Relaxed crystal structures

Ag2In2SiS6 (Cc), relaxed in r2SCAN:
{"group": "Cc", "cell": {"a": 12.247, "b": 7.209, "c": 12.225, "beta": 109.39}, "sites": [["Ag", "4a", 0, 0.0871, 0], ["Ag", "4a", 0.1998, 0.2908, 0.6515], ["In", "4a", 0.019, 0.4055, 0.3023], ["In", "4a", 0.3388, 0.0616, 0.0001], ["Si", "4a", 0.2722, 0.2327, 0.2445], ["S", "4a", 0.0087, 0.2633, 0.4838], ["S", "4a", 0.2021, 0.2564, 0.0613], ["S", "4a", 0.2011, 0.003, 0.7994], ["S", "4a", 0.2231, 0.474, 0.3183], ["S", "4a", 0.393, 0.2293, 0.6156], ["S", "4a", 0.4551, 0.2401, 0.2957]]}
